Relaxed structures from a DFT study of these cases:
- an O vacancy with 2 N in place of 2 O beside it near the interface of amorphous SiO2 on amorphous InGaZnO4 (model 2)
- an O vacancy near the interface of amorphous SiO2 on amorphous InGaZnO4 (model 2)

They can include metastable forms and reference structures, such as a clean host or a free molecule. Learned potentials proposed many of the starting structures, and made any amorphous part.

A periodic cell (Ga20In20N2O147Si35Zn20, charge -2), relaxed in r2SCAN:
244
Lattice="11 0 0 0 11 0 0 0 26.7144" pbc="T T T"
In 8.416 5.837 0.131
In 0.026 9.015 0.068
O 3.51 9.038 0.144
Zn 9.026 1.113 0.203
O 7.011 1.46 0.154
O 7.223 3.988 0.536
Zn 10.72 3.488 0.611
O 6.723 6.993 0.756
O 6.856 9.585 0.938
O 9.774 10.52 0.992
Ga 2.575 10.517 1.092
O 9.723 7.746 1.249
Zn 2.684 7.556 1.273
Zn 6.091 0.356 1.421
O 3.989 6.196 1.639
O 9.509 2.364 1.719
Zn 2.379 2.565 1.707
O 4.252 0.053 1.788
O 1.423 9.187 1.791
O 1.012 4.037 1.99
O 1.638 0.872 2.08
O 9.072 5.288 2.093
In 8.525 9.189 2.274
Zn 10.604 0.748 2.41
Zn 10.71 6.54 2.381
In 7.896 3.396 2.558
In 5.698 6.663 2.598
O 3.697 3.323 2.791
O 1.518 6.801 2.847
In 2.871 5.196 3.144
O 6.633 1.826 3.206
Ga 4.522 10.203 3.441
O 7.462 7.606 3.454
O 3.576 8.661 3.518
O 6.727 5.025 3.633
Ga 1.649 8.567 3.636
O 8.97 10.754 3.571
O 6.345 10.166 3.703
In 0.068 3.738 3.841
Ga 8.459 5.931 3.838
Zn 4.857 2.345 3.939
Zn 1.967 0.937 4.174
O 0.176 1.728 4.165
O 9.088 4.006 4.383
O 4.428 6.224 4.426
O 10.068 6.608 4.382
O 3.894 0.613 4.464
Ga 7.389 0.572 4.464
O 1.016 10.198 4.463
O 1.74 4.492 4.886
Zn 10.199 0.203 5.085
Zn 6.779 8.621 5.078
Ga 5.715 5.119 5.336
O 4.615 3.556 5.537
Ga 3.606 7.615 5.495
N 1.708 7.896 5.51
O 8.667 1.324 5.643
O 4.918 8.971 5.898
Ga 2.812 3.542 6.051
O 6.64 6.723 6.134
O 6.192 0.975 6.191
O 2.358 1.74 6.236
O 8.023 9.589 6.161
In 10.942 6.903 6.344
Ga 1.301 9.611 6.269
In 8.988 3.258 6.408
In 4.341 0.077 6.494
O 6.992 4.223 6.453
O 0.051 10.891 6.891
O 4.027 6.599 7.074
O 9.439 5.3 7.167
Zn 7.88 0.346 7.273
Zn 6.132 2.662 7.289
O 2.732 10.022 7.333
Ga 0.901 1.475 7.391
O 10.86 2.998 7.389
Ga 7.647 5.796 7.405
Ga 9.125 8.736 7.384
Zn 5.533 7.792 7.464
O 2.794 4.036 7.815
O 8.02 2.255 8.123
N 1.039 6.297 8.248
Ga 2.895 5.858 8.297
Zn 0.023 4.641 8.434
O 8.137 7.44 8.46
O 4.485 0.657 8.603
O 8.54 10.087 8.686
Zn 3.367 2.489 8.86
O 5.418 3.058 9.04
O 5.462 8.807 9.022
O 1.668 1.45 9.066
O 7.135 5.254 9.152
In 3.585 9.783 9.216
Ga 0.802 7.723 9.5
Ga 8.618 2.741 9.775
O 2.703 7.908 9.798
O 4.006 5.634 9.868
Ga 8.717 6.174 9.873
Zn 9.984 10.552 9.889
Ga 5.584 4.646 9.953
O 0.637 9.562 10.025
O 9.956 1.51 10.094
In 7.23 8.944 10.077
O 9.472 4.408 10.198
O 10.287 7.157 10.377
In 5.277 1.336 10.487
Ga 0.671 2.06 10.46
O 3.68 2.653 10.853
O 1.053 3.832 10.889
O 7.409 2.16 11.107
O 3.558 10.698 11.123
Ga 3.672 7.09 11.18
O 7.865 7.132 11.239
O 6.202 10.561 11.257
O 8.856 9.759 11.432
Ga 2.767 3.993 11.618
O 5.872 4.707 11.806
In 1.624 10.17 11.81
O 5.285 7.759 11.864
O 0.816 1.105 12.004
Zn 10.607 4.68 11.953
In 7.802 0.402 12.289
O 2.895 5.769 12.284
In 9.628 7.954 12.312
O 2.753 8.412 12.493
In 4.608 9.612 12.609
Zn 6.912 3.345 12.699
In 6.669 6.378 12.79
O 10.777 6.301 12.933
Zn 1.432 7.147 13.227
O 0.246 9.108 13.332
O 6.157 1.728 13.374
O 2.663 3.454 13.396
O 10.366 3.313 13.593
O 8.062 4.572 13.703
In 1.133 2.008 13.831
O 8.124 7.513 13.893
O 2.08 10.894 13.929
O 8.438 0.095 14.142
In 3.416 5.134 14.277
O 5.346 10.451 14.279
O 5.242 6.262 14.453
Si 9.245 3.905 14.631
Si 0.932 9.972 14.558
Si 5.514 0.992 14.678
O 4.09 1.669 15.105
O 2.124 6.548 15.119
O 10.852 0.02 15.17
Si 9.283 10.644 15.392
O 8.519 2.758 15.545
Si 8.103 7.88 15.466
O 3.973 8.309 15.636
O 1.623 2.6 15.712
Si 5.236 7.311 15.724
O 9.159 9.063 15.711
O 9.966 4.851 15.779
O 6.549 8.213 15.819
O 1.406 8.996 15.753
O 6.41 1.242 16.018
Si 2.471 7.838 16.049
Si 3.152 2.494 16.099
O 3.898 4.05 16.184
O 8.447 6.741 16.545
Si 7.856 1.689 16.561
O 8.822 0.412 16.727
O 4.994 6.338 17.002
Si 9.455 5.624 17.107
Si 4.719 4.81 17.417
O 3.18 1.945 17.611
O 2.476 7.565 17.631
O 6.115 4.109 17.703
O 7.757 2.228 18.085
O 8.64 4.688 18.135
O 10.584 6.308 18.065
O 0.758 0.797 18.376
Si 7.437 3.721 18.56
Si 2.038 1.784 18.733
O 3.797 4.736 18.72
O 1.421 3.201 19.211
Si 2.564 7.935 19.194
O 9.901 9.779 19.239
Si 10.868 0.072 19.538
O 3.001 9.463 19.475
Si 10.849 6.579 19.655
O 1.132 7.545 19.816
O 2.916 1.103 19.917
O 3.658 7.035 19.949
O 7.229 3.816 20.147
Si 3.816 5.455 20.177
O 9.924 1.154 20.313
O 0.093 5.147 20.399
O 9.675 7.437 20.396
Si 2.579 10.643 20.514
Si 1.236 4.005 20.608
Si 9.298 9.006 20.581
O 0.98 10.561 20.617
O 5.22 5.305 20.899
O 7.707 9.072 20.946
O 2.61 4.779 21.001
Si 6.456 4.432 21.429
O 0.96 2.886 21.742
Si 9.396 0.612 21.762
O 9.836 10.003 21.802
O 7.773 0.559 21.851
O 3.229 10.553 21.956
Si 7.254 10.035 22.211
O 5.843 3.2 22.262
O 7.377 5.412 22.284
O 5.664 9.88 22.314
O 10.034 1.544 22.907
Si 4.413 10.604 23.035
Si 0.464 2.284 23.159
O 8.765 7.439 23.35
O 9.666 5.051 23.4
O 4.909 1.075 23.458
Si 8.281 5.894 23.541
Si 5.318 2.616 23.654
O 7.885 9.787 23.687
O 1.382 1.222 23.985
O 3.958 3.361 24.175
O 0.483 3.499 24.198
O 0.99 6.01 24.278
O 3.843 9.863 24.33
Si 8.875 8.692 24.384
Si 10.809 4.918 24.512
O 6.491 2.845 24.753
O 3.292 7.313 24.82
O 10.334 9.146 24.823
O 7.598 5.658 24.95
Si 2.1 6.373 25.405
Si 4.018 8.66 25.389
O 5.614 8.42 25.472
Si 1.216 1.254 25.627
Si 3.473 3.511 25.715
O 8.157 8.255 25.789
O 2.769 4.947 25.918
O 10.249 4.915 26.047
O 10.787 1.813 26.142
O 2.382 2.356 26.206
O 1.564 10.8 26.223
Si 6.39 2.91 26.383
O 4.775 3.157 26.643
O 1.335 7.163 26.578
Si 6.756 8.36 26.59

A periodic cell (Ga20In20N2O147Si35Zn20, charge +4), relaxed in r2SCAN:
244
Lattice="11 0 0 0 11 0 0 0 26.7144" pbc="T T T"
O 4.651 3.067 0.076
O 1.181 6.855 0.095
O 3.713 8.9 0.091
Zn 8.875 1.263 0.156
In 10.763 9.014 0.234
O 6.869 1.342 0.307
Zn 10.878 3.346 0.618
O 7.17 3.845 0.621
O 6.673 6.783 0.631
O 6.646 9.424 0.648
Ga 2.683 10.276 0.778
O 9.531 10.589 0.922
Zn 2.751 7.502 1.078
Zn 5.756 0.09 1.217
Zn 0.14 5.977 1.628
O 3.878 0.279 1.667
Zn 2.932 2.034 1.669
O 3.857 6.163 1.681
O 1.527 9.089 1.686
O 9.537 2.4 1.76
O 9.202 5.472 1.829
O 1.064 4.236 1.977
O 9.786 8.069 1.993
In 8.156 9.567 2.188
Zn 10.335 0.674 2.399
In 5.717 6.573 2.433
O 1.212 1.219 2.557
In 8.224 3.662 2.776
O 3.51 3.144 3.07
Ga 8.776 6.81 3.065
O 6.296 10.64 3.146
In 2.892 5.119 3.164
O 7.24 7.929 3.23
O 6.978 5.247 3.442
O 1.195 6.715 3.369
Ga 1.534 8.531 3.449
O 6.807 2.359 3.625
O 8.963 10.891 3.626
In 0.689 3 3.705
O 3.378 8.709 3.874
Ga 4.683 10.146 3.874
Zn 4.941 2.477 4.183
Zn 1.958 0.498 4.258
O 9.955 3.951 4.3
O 4.612 6.263 4.309
Ga 7.444 0.853 4.463
O 3.853 0.62 4.609
O 0.878 9.769 4.642
O 9.355 6.786 4.808
O 1.892 4.487 4.989
Ga 6.108 5.21 5.122
Zn 7.13 8.528 5.11
In 0.213 5.841 5.176
O 0.763 1.607 5.29
Ga 4.255 7.737 5.385
O 5.303 9.257 5.451
Zn 9.878 10.685 5.475
O 8.824 1.311 5.737
O 4.836 3.899 5.654
O 6.328 0.842 6.042
O 7.609 4.45 6.065
O 6.708 6.808 6.086
O 8.447 9.421 6.101
In 9.424 3.188 6.297
Ga 3.109 3.94 6.372
Ga 8.52 6.155 6.44
Ga 1.25 9.461 6.466
In 4.489 0.241 6.678
N 0.828 7.546 6.662
O 2.953 2.154 6.905
O 10.104 5.147 6.854
O 4.08 7.01 7.039
Ga 1.128 1.567 7.172
O 2.877 9.88 7.184
O 0.162 10.781 7.17
Zn 7.739 0.798 7.399
Zn 6.586 3.733 7.55
O 10.935 2.802 7.768
N 0.607 7.152 7.805
O 2.308 4.824 7.851
Ga 8.103 8.97 7.852
Zn 5.937 6.925 7.999
O 8.835 7.248 7.984
O 8.081 2.614 8.085
Zn 0.308 4.62 8.4
Ga 3.165 6.317 8.456
O 5.022 3.736 8.569
O 6.466 8.636 8.677
O 8.509 10.558 8.655
O 4.572 0.549 8.754
Zn 3.675 2.359 8.8
O 7.06 5.429 8.887
Zn 10.346 10.828 9.036
O 1.736 1.223 9.082
In 2.9 10.392 9.259
Ga 8.692 6.224 9.619
Ga 0.631 7.95 9.56
Ga 8.788 2.878 9.739
O 4.552 6.267 9.719
O 2.453 7.55 9.686
O 9.608 4.55 9.94
O 0.827 9.765 9.941
Ga 5.648 4.755 9.966
O 9.974 1.452 10.172
Ga 0.739 1.984 10.447
O 10.306 7.096 10.354
O 3.773 2.691 10.73
O 1.08 3.79 10.703
In 6.82 8.876 10.727
O 7.636 2.397 11.089
O 7.788 6.955 11.114
Ga 3.672 7.138 11.229
O 6.455 10.813 11.25
In 4.947 1.117 11.336
O 8.845 9.505 11.303
O 3.485 10.524 11.301
Ga 2.724 3.872 11.614
In 8.408 0.495 11.658
O 5.817 4.655 11.752
Zn 10.606 4.712 11.759
O 5.246 7.961 11.998
In 1.477 10.144 11.969
O 0.909 1.149 12.088
O 3.037 5.631 12.136
In 9.539 7.837 12.303
O 2.579 8.211 12.383
Zn 6.942 3.275 12.671
In 6.643 6.252 12.794
O 10.701 6.221 12.88
O 5.562 2.028 13.198
Zn 1.311 7.024 13.295
O 0.193 9.021 13.344
In 4.109 9.366 13.336
O 2.488 3.395 13.357
O 10.288 3.524 13.46
O 7.936 4.644 13.61
O 8.736 0.651 13.658
O 8.053 7.413 13.814
In 0.813 2.152 13.91
O 2.25 10.438 13.992
In 3.366 5.019 14.248
O 5.401 10.617 14.169
O 5.14 6.203 14.353
Si 9.186 4.122 14.536
Si 5.325 1.165 14.584
Si 0.89 9.824 14.624
O 10.912 0.079 14.975
Si 9.242 10.912 14.969
O 3.852 1.558 15.146
O 2.07 6.461 15.089
O 8.932 9.341 15.113
Si 8.036 8.03 15.317
O 8.587 2.927 15.43
O 3.871 8.242 15.455
Si 5.174 7.224 15.645
O 6.364 1.605 15.735
O 1.448 2.619 15.742
O 9.815 5.126 15.661
O 6.443 8.186 15.658
O 1.227 8.834 15.842
Si 2.976 2.456 16.139
Si 2.388 7.732 16.07
O 3.757 3.996 16.15
O 8.704 0.522 16.346
Si 7.829 1.866 16.366
O 8.621 7.186 16.541
O 4.934 6.261 16.905
Si 9.329 5.825 17.056
Si 4.561 4.761 17.408
O 3.038 1.909 17.632
O 2.579 7.512 17.627
O 5.88 3.97 17.763
O 7.804 2.332 17.903
O 8.278 4.936 17.897
O 10.501 6.216 18.103
O 0.664 0.725 18.431
Si 7.33 3.762 18.461
O 3.582 4.801 18.661
Si 1.935 1.721 18.789
O 1.323 3.141 19.244
Si 2.562 7.873 19.219
O 9.837 9.709 19.305
O 2.956 9.413 19.474
Si 10.807 10.994 19.612
Si 10.81 6.503 19.68
O 1.109 7.456 19.756
O 2.848 1.049 19.948
O 3.635 6.993 20.029
O 7.239 3.723 20.066
Si 3.734 5.395 20.173
O 9.859 1.057 20.415
O 0.037 5.086 20.456
O 9.665 7.357 20.458
Si 2.535 10.577 20.526
Si 1.18 3.946 20.634
Si 9.271 8.913 20.641
O 0.939 10.485 20.675
O 5.161 5.109 20.803
O 2.557 4.709 21.031
O 7.686 8.954 21.037
Si 6.456 4.344 21.338
O 0.93 2.809 21.772
Si 9.369 0.498 21.861
O 9.81 9.887 21.895
O 7.756 0.429 22.049
O 3.224 10.472 21.96
O 7.407 5.419 22.064
Si 7.254 9.886 22.314
O 5.941 3.192 22.359
O 5.665 9.751 22.436
O 10.034 1.427 23.005
Si 4.402 10.539 23.025
Si 0.464 2.173 23.161
O 9.558 4.758 23.403
Si 8.254 5.745 23.382
O 8.944 7.227 23.385
O 4.882 1.013 23.468
Si 5.326 2.545 23.679
O 7.88 9.531 23.796
O 1.38 1.108 24.026
O 3.948 3.268 24.241
O 0.533 3.379 24.245
O 3.826 9.772 24.346
O 0.805 5.936 24.362
Si 8.947 8.477 24.403
Si 10.719 4.731 24.491
O 7.395 5.517 24.712
O 6.408 2.715 24.893
O 3.063 7.225 24.946
O 10.372 8.969 24.959
Si 4.048 8.48 25.248
O 5.603 8.057 25.257
Si 1.932 6.192 25.468
Si 1.141 1.177 25.629
Si 3.405 3.386 25.743
O 8.245 7.958 25.84
O 2.648 4.798 25.957
O 10.172 4.726 26.05
O 10.727 1.741 26.176
O 2.351 2.19 26.295
O 1.394 10.719 26.316
Si 6.726 8.118 26.408
Si 6.276 2.784 26.506
In 8.209 5.474 26.555

A periodic cell (Ga20In20N2O147Si35Zn20, charge +2), relaxed in r2SCAN:
244
Lattice="11 0 0 0 11 0 0 0 26.7144" pbc="T T T"
O 4.578 3.091 0.027
Zn 8.763 1.289 0.147
O 1.284 6.87 0.16
In 10.638 9.116 0.221
O 6.753 1.337 0.289
Zn 10.785 3.317 0.635
O 7.088 3.833 0.638
O 6.629 6.815 0.709
O 6.512 9.43 0.68
Ga 2.569 10.282 0.734
O 9.368 10.63 0.936
Zn 2.97 7.485 1.092
Zn 5.635 0.095 1.229
O 3.764 0.406 1.454
Zn 2.759 2.071 1.619
Zn 0.13 5.978 1.58
O 3.911 5.975 1.617
O 1.257 9.27 1.586
O 9.41 2.392 1.714
O 9.154 5.46 1.871
O 9.644 8.094 1.917
O 0.982 4.213 1.972
In 8.032 9.573 2.23
Zn 10.222 0.681 2.422
O 1.083 1.275 2.524
In 5.61 6.624 2.556
In 8.114 3.623 2.82
O 3.534 8.692 2.859
Ga 8.767 6.858 3.042
O 3.404 3.092 3.07
In 2.843 5.081 3.132
Ga 1.676 8.537 3.214
O 6.229 10.554 3.176
O 1.229 6.733 3.255
O 7.184 7.884 3.292
O 6.771 5.144 3.474
O 6.757 2.232 3.642
In 0.544 3.021 3.727
O 8.937 10.839 3.69
Ga 4.567 9.955 3.756
Zn 4.887 2.37 4.029
Zn 1.923 0.536 4.189
O 9.712 3.739 4.276
O 4.352 6.213 4.406
O 3.846 0.517 4.47
Ga 7.389 0.754 4.53
O 1.252 9.677 4.542
O 9.426 6.751 4.743
O 1.797 4.465 4.979
Ga 6.007 5.141 5.179
In 0.371 6.118 5.212
Zn 6.786 8.503 5.176
O 0.696 1.577 5.254
O 4.838 8.944 5.325
O 4.831 3.736 5.608
Zn 9.78 10.608 5.579
Ga 3.761 7.454 5.725
O 8.742 1.247 5.828
O 6.73 6.722 6.027
O 8.319 9.27 6.022
O 6.324 0.489 6.092
O 7.589 4.399 6.146
Ga 3.082 3.746 6.199
In 9.428 3.134 6.32
Ga 8.546 6.101 6.323
N 1.629 7.431 6.384
Ga 1.378 9.336 6.375
In 4.377 0.313 6.617
O 10.19 5.165 6.707
O 2.921 1.968 6.777
O 0.179 10.587 6.985
Ga 1.041 1.384 7.153
O 4.326 6.62 7.223
O 2.903 9.928 7.207
Zn 7.715 0.746 7.482
O 0.033 2.835 7.685
Zn 6.686 3.752 7.708
N 1.357 6.872 7.797
Ga 8.093 8.854 7.778
O 2.639 4.402 7.907
Zn 0.637 4.683 7.957
Zn 6.069 6.788 7.999
O 8.736 7.088 7.959
O 8.151 2.547 8.164
Ga 3.061 6.261 8.47
O 6.433 8.564 8.614
O 4.578 0.505 8.732
O 8.443 10.4 8.677
Zn 3.365 2.603 8.757
O 5.337 3.183 8.872
O 1.762 1.244 9.053
O 6.897 5.38 9.067
In 2.904 10.286 9.264
Ga 0.813 7.913 9.372
Ga 8.694 6.151 9.656
O 2.733 8.012 9.77
Ga 8.663 2.774 9.902
O 4.131 5.873 9.927
Zn 9.87 10.577 9.932
O 0.678 9.724 9.986
Ga 5.451 4.579 10.103
O 9.944 1.512 10.243
O 10.371 7.177 10.179
O 9.282 4.482 10.305
Ga 0.699 2.015 10.385
In 5.213 1.349 10.54
In 6.867 8.921 10.595
O 3.799 2.915 10.737
O 1.027 3.82 10.761
O 7.296 2.184 11.073
O 7.906 7.085 11.099
O 3.465 10.763 11.224
Ga 3.663 7.207 11.266
O 8.753 9.75 11.451
O 6.077 10.654 11.458
Ga 2.656 3.991 11.646
Zn 10.538 4.709 11.848
O 5.813 4.726 11.891
O 5.337 7.948 11.857
In 1.537 10.19 11.932
O 0.945 1.191 12.037
In 9.657 7.944 12.206
O 2.897 5.764 12.265
In 7.737 0.474 12.391
O 2.738 8.359 12.49
Zn 6.91 3.385 12.745
O 10.788 6.331 12.806
In 6.735 6.384 12.778
In 4.357 9.731 12.907
Zn 1.441 7.064 13.287
O 2.615 3.428 13.385
O 0.273 9.112 13.362
O 6.202 1.786 13.471
O 10.337 3.514 13.571
O 8.063 4.755 13.552
O 9.065 0.758 13.831
O 8.146 7.624 13.776
In 0.936 2.145 13.854
O 2.374 10.589 13.934
In 3.479 5.082 14.254
O 5.562 10.475 14.338
O 5.258 6.268 14.372
Si 9.185 4.115 14.574
Si 1.092 9.879 14.601
Si 5.596 1.022 14.787
O 0.135 0.081 15.123
O 2.164 6.479 15.117
Si 9.497 0.007 15.168
O 4.13 1.608 15.165
Si 8.144 8.126 15.325
O 8.918 9.523 15.293
O 8.316 3.021 15.399
O 3.996 8.249 15.623
O 1.608 2.543 15.692
Si 5.277 7.256 15.694
O 9.85 5.02 15.759
O 6.585 8.156 15.772
O 1.398 8.876 15.813
O 6.541 1.253 16.088
Si 3.133 2.446 16.101
O 3.864 4.007 16.145
Si 2.51 7.745 16.092
O 9.106 0.775 16.518
Si 7.962 1.902 16.506
O 8.862 7.247 16.45
O 5.079 6.232 16.933
Si 9.384 5.86 17.071
Si 4.635 4.76 17.42
O 3.128 1.929 17.615
O 2.559 7.477 17.665
O 5.909 3.915 17.851
O 8.216 5.123 17.922
O 8 2.484 18.003
O 10.55 6.208 18.136
O 0.704 0.76 18.378
Si 7.386 3.873 18.518
O 3.609 4.831 18.639
Si 1.978 1.755 18.73
O 1.353 3.172 19.195
Si 2.573 7.887 19.23
O 9.857 9.737 19.253
Si 10.822 0.035 19.544
O 2.968 9.431 19.468
Si 10.837 6.528 19.705
O 1.13 7.483 19.813
O 2.861 1.08 19.912
O 3.651 7.015 20.048
O 7.325 3.839 20.127
Si 3.744 5.414 20.152
O 9.861 1.098 20.331
O 0.047 5.102 20.468
O 9.682 7.396 20.453
Si 2.532 10.614 20.492
Si 1.194 3.96 20.598
Si 9.286 8.957 20.6
O 0.935 10.524 20.623
O 5.164 5.114 20.781
O 2.567 4.722 21.003
O 7.695 8.988 20.968
Si 6.456 4.393 21.372
O 0.928 2.823 21.722
Si 9.346 0.559 21.777
O 9.799 9.953 21.843
O 7.73 0.473 21.932
O 3.193 10.532 21.938
O 7.314 5.501 22.149
Si 7.233 9.934 22.226
O 5.94 3.208 22.35
O 5.641 9.79 22.296
O 9.966 1.52 22.918
Si 4.405 10.561 22.965
Si 0.405 2.241 23.115
O 4.913 1.016 23.431
O 9.483 4.831 23.443
O 8.852 7.298 23.408
Si 8.182 5.815 23.457
Si 5.311 2.557 23.666
O 7.817 9.613 23.728
O 1.3 1.166 23.964
O 3.909 3.251 24.19
O 0.472 3.456 24.184
O 3.85 9.767 24.263
O 0.714 6.012 24.427
Si 8.841 8.559 24.412
Si 10.652 4.786 24.525
O 7.348 5.581 24.796
O 3.012 7.242 24.846
O 6.376 2.749 24.886
O 10.27 9.056 24.944
Si 3.993 8.484 25.189
O 5.535 8.023 25.279
Si 1.907 6.237 25.477
Si 1.058 1.22 25.572
Si 3.348 3.402 25.689
O 8.142 8.065 25.841
O 2.631 4.828 25.873
O 10.633 1.769 26.109
O 10.113 4.745 26.082
O 2.247 2.257 26.225
O 1.336 10.764 26.205
Si 6.196 2.791 26.503
Si 6.637 8.124 26.453
In 8.138 5.479 26.65
O 3.593 8.931 26.707

A periodic cell (Ga20In20N2O147Si35Zn20, charge +3, net moment 1 μB), relaxed in r2SCAN:
244
Lattice="11 0 0 0 11 0 0 0 26.7144" pbc="T T T"
O 3.648 8.96 0.035
O 4.609 3.086 0.052
Zn 8.805 1.27 0.169
O 1.316 6.905 0.208
In 10.706 9.098 0.209
O 6.79 1.324 0.307
O 7.125 3.82 0.642
Zn 10.809 3.335 0.654
O 6.653 6.799 0.681
O 6.566 9.412 0.717
Ga 2.603 10.306 0.759
O 9.421 10.597 0.943
Zn 3.007 7.539 1.157
Zn 5.682 0.078 1.256
O 3.81 0.398 1.516
Zn 2.814 2.078 1.604
Zn 0.141 6.023 1.616
O 3.931 5.998 1.625
O 1.29 9.29 1.609
O 9.456 2.378 1.75
O 9.163 5.44 1.902
O 0.997 4.257 1.996
O 9.755 8.049 1.965
In 8.1 9.526 2.235
Zn 10.27 0.656 2.427
O 1.118 1.291 2.541
In 5.684 6.558 2.52
In 8.149 3.605 2.833
O 3.505 8.707 2.954
O 3.407 3.096 3.071
In 2.866 5.092 3.133
Ga 8.86 6.828 3.1
O 6.261 10.511 3.225
O 7.261 7.829 3.287
Ga 1.64 8.56 3.256
O 1.247 6.748 3.372
O 6.793 5.094 3.492
O 6.767 2.216 3.638
In 0.59 3.032 3.725
O 8.965 10.817 3.683
Ga 4.575 9.969 3.801
Zn 4.897 2.393 4.04
Zn 1.959 0.586 4.196
O 9.779 3.781 4.314
O 4.424 6.211 4.371
O 3.862 0.528 4.532
Ga 7.384 0.721 4.508
O 1.192 9.752 4.545
O 9.511 6.711 4.821
O 1.859 4.464 4.997
Zn 6.807 8.458 5.132
Ga 6.017 5.132 5.184
O 0.729 1.614 5.304
In 0.433 6.019 5.321
O 4.88 8.944 5.368
O 4.804 3.744 5.598
Zn 9.773 10.589 5.576
Ga 3.861 7.427 5.684
O 8.737 1.23 5.804
O 6.765 6.698 6.047
O 8.295 9.273 5.998
O 6.308 0.526 6.101
O 7.656 4.391 6.131
In 9.441 3.105 6.303
Ga 3.084 3.772 6.308
Ga 8.594 6.069 6.362
N 1.75 7.554 6.411
Ga 1.418 9.453 6.355
In 4.397 0.366 6.688
O 2.912 1.989 6.861
O 10.292 5.139 6.894
O 0.154 10.58 7.047
Ga 1.049 1.359 7.189
O 4.35 6.469 7.151
O 2.916 10.011 7.26
Zn 7.689 0.754 7.456
Zn 6.634 3.758 7.639
N 1.644 7.219 7.745
Ga 8.025 8.848 7.743
O 10.843 2.589 7.826
O 2.295 4.469 7.895
O 8.771 7.127 7.943
Zn 6.068 6.725 8.008
O 8.048 2.546 8.144
Ga 3.098 6.075 8.402
O 4.998 3.655 8.482
Zn 0.35 4.344 8.455
O 6.411 8.51 8.639
O 8.431 10.406 8.603
Zn 3.523 2.396 8.814
O 4.599 0.628 8.909
O 1.78 1.199 9.122
O 6.97 5.339 9.078
Ga 0.89 7.973 9.424
In 3.008 10.288 9.351
Ga 8.727 6.158 9.588
Zn 10.007 10.474 9.601
Ga 8.684 2.824 9.81
O 2.753 8.106 9.838
O 4.125 5.929 9.91
O 9.554 4.48 10.008
Ga 5.414 4.558 10.048
O 0.761 9.772 9.987
O 10.49 7.105 10.122
O 9.851 1.419 10.321
Ga 0.662 1.896 10.417
In 6.865 8.881 10.629
O 3.962 2.97 10.713
O 1.06 3.732 10.653
In 5.06 1.202 11.139
O 7.424 2.348 11.091
O 7.944 7.035 11.067
O 8.973 9.619 11.217
Ga 3.666 7.201 11.276
O 3.549 10.66 11.414
O 6.434 10.71 11.402
Ga 2.689 3.958 11.583
In 8.303 0.528 11.84
O 5.826 4.726 11.821
Zn 10.607 4.659 11.774
O 5.314 7.951 11.923
In 1.536 10.137 11.977
O 0.897 1.129 12.077
O 2.875 5.722 12.227
In 9.67 7.882 12.172
O 2.666 8.28 12.54
Zn 6.882 3.333 12.735
In 6.722 6.321 12.748
O 10.765 6.254 12.764
O 5.595 1.967 13.16
O 2.554 3.381 13.309
Zn 1.393 6.971 13.303
O 0.193 9.08 13.333
In 4.206 9.509 13.277
O 10.352 3.509 13.47
O 7.997 4.641 13.624
O 8.15 7.491 13.729
O 8.718 0.656 13.783
In 0.914 2.116 13.894
O 2.235 10.548 14.013
In 3.42 5.012 14.235
O 5.186 6.213 14.315
O 5.468 10.614 14.327
Si 9.252 4.111 14.548
Si 5.37 1.19 14.592
Si 0.906 9.857 14.621
O 10.923 0.09 15.05
O 2.117 6.438 15.12
Si 9.268 10.911 15.075
O 3.901 1.604 15.152
O 8.984 9.339 15.2
Si 8.075 8.029 15.264
O 3.905 8.263 15.434
O 8.686 2.931 15.483
Si 5.202 7.251 15.591
O 6.48 8.199 15.564
O 6.408 1.712 15.717
O 1.506 2.683 15.717
O 9.895 5.134 15.652
O 1.258 8.828 15.803
Si 2.434 7.747 16.048
Si 3.025 2.501 16.141
O 3.823 4.029 16.152
O 8.694 0.529 16.433
Si 7.86 1.901 16.399
O 8.584 7.128 16.481
O 4.986 6.308 16.875
Si 9.376 5.834 17.036
Si 4.608 4.823 17.403
O 3.059 1.962 17.636
O 2.621 7.564 17.614
O 5.93 4.054 17.796
O 7.802 2.361 17.938
O 8.375 4.927 17.918
O 10.527 6.315 18.067
O 0.664 0.804 18.403
Si 7.372 3.806 18.492
O 3.609 4.87 18.64
Si 1.935 1.792 18.778
O 1.33 3.216 19.223
Si 2.594 7.939 19.197
O 9.823 9.789 19.268
O 2.981 9.482 19.45
Si 10.802 0.066 19.577
Si 10.83 6.593 19.649
O 1.137 7.532 19.733
O 2.831 1.118 19.948
O 3.662 7.059 20.019
O 7.275 3.785 20.097
Si 3.751 5.458 20.156
O 9.865 1.139 20.379
O 0.041 5.17 20.416
O 9.688 7.445 20.431
Si 2.528 10.635 20.503
Si 1.177 4.029 20.611
Si 9.274 8.995 20.615
O 0.931 10.525 20.624
O 5.17 5.148 20.79
O 2.559 4.786 21.003
O 7.691 9.017 21.005
Si 6.455 4.386 21.359
Si 9.351 0.589 21.823
O 0.902 2.912 21.755
O 9.803 9.981 21.862
O 3.2 10.524 21.941
O 7.736 0.5 21.986
O 7.373 5.46 22.12
Si 7.241 9.957 22.271
O 5.928 3.222 22.355
O 5.65 9.809 22.354
O 9.983 1.548 22.96
Si 4.396 10.575 22.988
Si 0.418 2.283 23.143
O 4.879 1.041 23.444
Si 8.213 5.809 23.44
O 8.853 7.307 23.393
O 9.539 4.857 23.456
Si 5.312 2.572 23.677
O 7.845 9.627 23.764
O 1.324 1.196 23.975
O 3.928 3.292 24.217
O 0.504 3.475 24.24
O 3.837 9.786 24.29
Si 8.872 8.554 24.414
O 0.755 6.037 24.476
Si 10.691 4.814 24.555
O 7.376 5.569 24.779
O 6.388 2.733 24.894
O 3.054 7.254 24.904
O 10.311 9.034 24.941
Si 4.021 8.512 25.221
O 5.572 8.073 25.283
Si 1.945 6.256 25.531
Si 1.089 1.233 25.585
Si 3.377 3.421 25.718
O 2.654 4.84 25.933
O 8.186 8.055 25.852
O 10.666 1.772 26.144
O 10.14 4.769 26.111
O 2.281 2.264 26.25
O 1.379 10.774 26.215
Si 6.226 2.776 26.511
Si 6.677 8.129 26.452
In 8.162 5.467 26.639
